Relaxed structures from a DFT study of the aqueous equilibrium H3P2O7⁻ ⇌ H2P2O7²⁻ + H⁺; ligand, in any protonation state: pyrophosphate

They can include metastable forms and fragments. Learned potentials proposed many of the starting structures.

A dissolved species (2 H, 7 O and 2 P atoms, charge -2, singlet), relaxed in B3LYP-D4 in a continuum of water:
11
pbc="F F F"
O -2.07 1.723 -0.863
P -1.228 0.536 -0.565
O -0.614 -0.02 -1.945
O -1.784 -0.598 0.252
O 0.127 1.038 0.212
P 1.291 -0.025 0.669
O 2.371 0.723 1.361
O 0.5 -0.912 1.755
O 1.606 -0.851 -0.548
H 0.216 -0.523 -1.748
H -0.414 -1.091 1.42

A dissolved species (2 H, 7 O and 2 P atoms, charge -2, singlet), relaxed in B3LYP-D4 in a continuum of water:
11
pbc="F F F"
O 0.008 -2.235 1.149
P 0.592 -1.304 -0.034
O -0.171 -1.655 -1.266
O 2.085 -1.34 -0.034
O 0.114 0.16 0.51
P -0.088 1.564 -0.286
O 0.914 1.674 -1.384
O -0.187 2.615 0.77
O -1.522 1.364 -1.01
H 0.523 -2.188 1.972
H -2.268 1.344 -0.388

A dissolved species (2 H, 7 O and 2 P atoms, charge -2, singlet), relaxed in B3LYP-D4 in a continuum of water:
11
pbc="F F F"
O -1.317 -1.68 1.425
P -0.891 -0.134 1.228
O -2.121 0.596 0.802
O -0.102 0.338 2.405
O 0.12 -0.284 -0.041
P 0.531 0.807 -1.181
O -0.35 0.592 -2.368
O 0.647 2.158 -0.561
O 2.036 0.318 -1.507
H 2.074 -0.49 -2.046
H -0.628 -2.22 1.845

A dissolved species with 12 outer waters (26 H, 19 O and 2 P atoms, charge -2, singlet), relaxed in B3LYP-D4 in a continuum of water:
47
pbc="F F F"
O -1.492 1.675 -1.622
P -0.817 0.437 -1.126
O -0.792 -0.624 -2.292
O -1.3 -0.173 0.169
O 0.752 0.803 -0.9
P 1.79 0.331 0.25
O 2.86 1.368 0.343
O 0.909 0.378 1.577
O 2.22 -1.083 -0.051
H -0.276 -1.486 -2.068
H -0.019 0.086 1.382
O -0.901 3.907 -0.123
H -1.346 3.761 0.725
H -1.135 3.115 -0.665
O 1.486 -2.928 1.902
H 1.801 -2.263 1.249
H 1.617 -2.504 2.763
O 0.553 -2.685 -1.562
H 1.255 -2.183 -1.084
H -0.041 -2.978 -0.83
O -3.857 0.105 1.08
H -2.93 -0.046 0.772
H -4.299 -0.75 0.968
O -4.217 1.799 -1.116
H -3.259 1.826 -1.342
H -4.233 1.234 -0.31
O -2.81 -0.718 -4.329
H -2.13 -0.681 -3.63
H -3.634 -0.401 -3.893
O 4.744 -1.862 0.662
H 4.755 -2.829 0.603
H 3.847 -1.599 0.344
O -1.044 -2.91 0.71
H -1.194 -1.951 0.555
H -0.234 -2.94 1.267
O 3.973 1.766 2.82
H 3.271 2.128 3.382
H 3.556 1.669 1.931
O -5.158 0.214 -3.128
H -5.631 -0.52 -2.707
H -4.854 0.786 -2.375
O 4.408 -0.978 3.324
H 4.549 -1.321 2.414
H 4.248 -0.017 3.196
O 1.88 4.016 0.3
H 0.912 3.933 0.151
H 2.215 3.095 0.31

A dissolved species with 12 outer waters (26 H, 19 O and 2 P atoms, charge -2, singlet), relaxed in B3LYP-D4 in a continuum of water:
47
pbc="F F F"
O -0.759 0.576 -1.495
P -0.333 -0.785 -1.039
O 0.472 -1.456 -2.208
O -1.403 -1.687 -0.468
O 0.776 -0.584 0.137
P 0.86 -1.161 1.649
O 1.623 -0.159 2.453
O -0.671 -1.164 2.125
O 1.384 -2.567 1.608
H 0.903 -2.373 -2.033
H -1.256 -1.489 1.398
O 3.529 -2.871 0.014
H 4.127 -3.559 0.343
H 2.785 -2.827 0.672
O 4.243 -0.292 1.208
H 4.11 -1.143 0.744
H 3.404 -0.161 1.694
O -3.345 1.849 1.55
H -2.837 1.568 2.347
H -3.529 1.011 1.064
O -0.328 -4.228 0.183
H 0.288 -3.789 0.813
H -0.873 -3.469 -0.117
O 0.69 2.417 -2.933
H 0.418 3.243 -2.472
H 0.226 1.705 -2.434
O 0.542 2.395 2.514
H 0.992 1.522 2.452
H 0.055 2.49 1.66
O 1.567 -3.736 -1.778
H 0.915 -4.089 -1.124
H 2.356 -3.507 -1.232
O -1.655 1.064 3.634
H -1.401 0.209 3.234
H -0.904 1.648 3.373
O -1.051 2.638 0.251
H -1.923 2.458 0.682
H -0.921 1.87 -0.358
O -3.81 -0.482 0.105
H -2.959 -0.935 -0.112
H -4.322 -1.137 0.602
O -0.286 4.611 -1.458
H 0.4 5.131 -1.015
H -0.622 3.987 -0.765
O -0.278 2.401 -5.493
H -1.243 2.444 -5.421
H 0.043 2.415 -4.556

A dissolved species with 12 outer waters (26 H, 19 O and 2 P atoms, charge -2, singlet), relaxed in B3LYP-D4 in a continuum of water:
47
pbc="F F F"
O -0.73 1.039 -1.861
P 0.087 -0.119 -1.402
O 0.573 -0.897 -2.716
O -0.481 -1.09 -0.4
O 1.445 0.482 -0.765
P 2.422 -0.187 0.355
O 3.287 0.918 0.87
O 1.383 -0.585 1.515
O 3.057 -1.404 -0.233
H 1.101 -1.695 -2.535
H 0.577 -0.997 1.117
O -2.52 -2.794 -1.311
H -1.764 -2.283 -0.948
H -3.281 -2.183 -1.184
O -0.486 3.338 -0.299
H -0.524 2.549 -0.885
H 0.398 3.305 0.128
O 5.494 -2.339 0.545
H 6.016 -2.461 -0.262
H 4.607 -2.032 0.231
O -4.404 -0.714 -0.967
H -3.855 -0.406 -0.209
H -4.02 -0.253 -1.75
O -3.104 0.418 -3.18
H -2.299 0.737 -2.714
H -2.799 -0.43 -3.574
O -3.035 -1.971 3.091
H -2.899 -1.304 2.373
H -3.864 -2.413 2.858
O -1.93 -2.055 -3.923
H -2.164 -2.422 -3.035
H -1.03 -1.709 -3.787
O 1.91 3.237 1.187
H 2.507 2.462 1.029
H 2.491 4.002 1.317
O 5.856 0.213 1.725
H 5.877 -0.696 1.356
H 4.967 0.533 1.459
O -2.625 -0.155 1.081
H -1.837 -0.471 0.583
H -2.391 0.764 1.374
O 0.557 1.691 3.103
H 1.045 2.36 2.575
H 0.798 0.851 2.664
O -1.867 2.33 1.892
H -1.072 2.089 2.424
H -1.471 2.743 1.087

A dissolved species with 12 outer waters (26 H, 19 O and 2 P atoms, charge -2, singlet), relaxed in B3LYP-D4 in a continuum of water:
47
pbc="F F F"
O 0.048 -1.916 2.027
P 0.036 -0.348 1.787
O -1.201 0.206 2.429
O 1.351 0.279 2.145
O -0.183 -0.281 0.184
P 0.441 0.429 -1.116
O -0.558 0.134 -2.207
O 0.757 1.864 -0.834
O 1.804 -0.335 -1.391
H 1.684 -1.317 -1.584
H 0.85 -2.399 1.613
O -2.98 1.244 -1.339
H -2.587 2.065 -0.971
H -2.202 0.793 -1.739
O 2.551 3.413 0.591
H 2.168 3.328 1.492
H 1.975 2.829 0.05
O -2.337 -2.798 0.531
H -1.539 -2.674 1.078
H -2.821 -1.941 0.635
O -3.471 -0.296 0.927
H -3.328 0.244 0.113
H -2.712 -0.06 1.509
O 1.322 2.87 3.065
H 1.385 1.917 2.817
H 0.367 3.061 2.918
O 3.553 -0.703 0.899
H 2.826 -0.305 1.439
H 3.259 -0.502 -0.008
O 2.089 -3.077 0.936
H 2.734 -2.328 0.951
H 1.836 -3.148 -0.013
O -1.432 2.962 2.508
H -1.47 3.197 1.554
H -1.405 1.977 2.505
O -1.443 3.354 -0.254
H -1.396 4.231 -0.663
H -0.6 2.895 -0.5
O 1.334 -2.907 -1.727
H 0.343 -2.901 -1.869
H 1.72 -3.397 -2.469
O 0.407 -0.794 -4.624
H 0.924 -1.577 -4.386
H 0.075 -0.453 -3.761
O -1.301 -2.566 -2.017
H -1.176 -1.597 -2.118
H -1.695 -2.674 -1.116

A dissolved species with 12 outer waters (26 H, 19 O and 2 P atoms, charge -2, singlet), relaxed in B3LYP-D4 in a continuum of water:
47
pbc="F F F"
O -0.045 -1.571 1.334
P -0.553 -0.078 1.503
O -2.048 -0.111 1.618
O 0.213 0.627 2.59
O -0.251 0.624 0.089
P 0.978 1.088 -0.861
O 0.366 1.192 -2.23
O 1.607 2.313 -0.27
O 2.037 -0.087 -0.797
H 1.864 -0.897 -1.414
H 0.968 -1.692 1.395
O 0.714 3.329 2.134
H 0.462 2.441 2.465
H 1.051 3.103 1.238
O 1.629 -2.098 -2.323
H 1.424 -1.626 -3.169
H 0.75 -2.407 -1.984
O 2.54 -1.736 1.409
H 2.625 -1.106 0.663
H 2.738 -1.193 2.211
O -0.818 -2.647 -1.233
H -1.255 -1.866 -1.654
H -0.61 -2.351 -0.325
O 1.011 -0.409 -4.399
H 0.815 0.234 -3.678
H 0.124 -0.673 -4.733
O -3.29 -0.57 3.998
H -3.406 -1.528 4.087
H -2.863 -0.447 3.114
O -1.884 -0.411 -2.456
H -1.121 0.208 -2.37
H -2.567 -0.084 -1.821
O 3.138 4.008 -1.772
H 2.598 3.388 -1.224
H 3.807 4.354 -1.163
O -0.881 0.371 5.164
H -1.761 0.022 4.905
H -0.436 0.491 4.297
O -3.619 0.447 -0.517
H -4.409 -0.107 -0.433
H -3.07 0.235 0.281
O 2.677 -0.003 3.527
H 2.56 -0.411 4.398
H 1.766 0.259 3.241
O -1.623 -1.176 -5.046
H -1.887 -0.881 -4.14
H -2.07 -0.565 -5.651

A dissolved species with 12 outer waters (26 H, 19 O and 2 P atoms, charge -2, singlet), relaxed in B3LYP-D4 in a continuum of water:
47
pbc="F F F"
O -1.483 -1.978 0.584
P -1.471 -0.401 0.748
O -2.738 0.149 0.177
O -1.116 -0.024 2.165
O -0.21 0.11 -0.117
P 0.4 0.109 -1.61
O -0.569 -0.488 -2.582
O 0.869 1.518 -1.858
O 1.699 -0.786 -1.453
H 1.555 -1.793 -1.479
H -0.751 -2.464 1.093
O -1.357 -3.044 -2.039
H -1.136 -2.139 -2.366
H -1.601 -2.86 -1.111
O 1.695 2.742 0.543
H 1.356 2.412 -0.317
H 0.903 2.746 1.134
O -2.535 2.967 0.146
H -2.021 3.162 -0.672
H -2.686 1.996 0.119
O -1.018 3.47 -2.128
H -0.312 2.781 -2.06
H -0.551 4.315 -2.053
O 1.495 -0.829 2.768
H 2.093 -0.419 2.097
H 0.615 -0.421 2.603
O 3.09 0.351 0.833
H 2.642 1.23 0.791
H 2.757 -0.117 0.043
O 1.317 -3.354 -1.605
H 1.47 -3.807 -0.762
H 0.334 -3.389 -1.75
O -3.198 0.399 -2.547
H -3.186 0.332 -1.567
H -2.279 0.13 -2.757
O -0.583 2.723 2.127
H -0.717 1.76 2.277
H -1.275 2.93 1.453
O -1.535 -2.016 4.068
H -1.437 -1.275 3.43
H -0.994 -2.718 3.67
O 0.375 -3.149 1.993
H 0.964 -3.769 1.536
H 0.938 -2.372 2.261
O 3.588 1.934 -2.25
H 3.978 1.569 -1.442
H 2.623 1.775 -2.137
